Relaxed structures: P6/mmm TaB2(10-11) on P63/mmc WB2(0001)

3 cells of TaB2(10-11) on 5 of WB2(0001), with [1-210] along [11-20]; the film is strained by +2.0% and −2.5% in the plane and +0.5% along its normal. The learned potential PET-MAD placed the film on the substrate, for up to three pairs of terminations. DFT then relaxed up to 6 Å on each side of the interface, with the rest of the substrate held and the rest of the film rigid, and the same atoms of each slab alone.

The strained slab of P6/mmm TaB2(10-11) alone (36 B and 18 Ta atoms), relaxed in r2SCAN+rVV10:
54
Lattice="3.0059 0 0 -1.5029 13.0157 0 0 0 25.6" pbc="T T F"
B -0.001 3.609 7.269
B 1.502 7.948 7.269
B -0.001 12.286 7.269
B 1.502 2.96 7.571
B -0.001 7.299 7.571
B 1.502 11.637 7.571
Ta -0.001 1.087 7.698
Ta 1.502 5.426 7.698
Ta -0.001 9.765 7.698
B 1.501 1.83 9.349
B -0.002 6.168 9.348
B 1.501 10.507 9.348
Ta 0 3.682 9.688
Ta 1.503 8.021 9.688
Ta 0 12.359 9.688
B 0 1.231 10.011
B 1.503 5.57 10.011
B 0 9.909 10.011
B -0.005 0.066 11.411
B 1.498 4.405 11.411
B -0.005 8.743 11.411
Ta 1.502 1.946 11.765
Ta -0.001 6.285 11.765
Ta 1.502 10.623 11.765
B -0.001 3.845 12.104
B 1.502 8.184 12.104
B -0.001 12.523 12.104
B -0.002 2.706 13.497
B 1.501 7.045 13.497
B -0.002 11.384 13.497
Ta -0.002 0.264 13.842
Ta 1.501 4.602 13.842
Ta -0.002 8.941 13.842
B 1.501 2.15 14.19
B -0.002 6.488 14.19
B 1.501 10.827 14.19
B 1.501 0.994 15.576
B -0.002 5.332 15.576
B 1.501 9.671 15.576
Ta -0.001 2.888 15.916
Ta 1.502 7.227 15.916
Ta -0.001 11.565 15.916
B -0.001 0.4 16.259
B 1.501 4.738 16.259
B -0.001 9.077 16.259
Ta 1.502 1.161 17.903
B 1.502 3.615 17.934
Ta -0.001 5.5 17.903
B -0.001 7.954 17.934
Ta 1.502 9.838 17.903
B 1.502 12.292 17.934
B 0 2.958 18.311
B 1.503 7.297 18.311
B 0 11.636 18.311
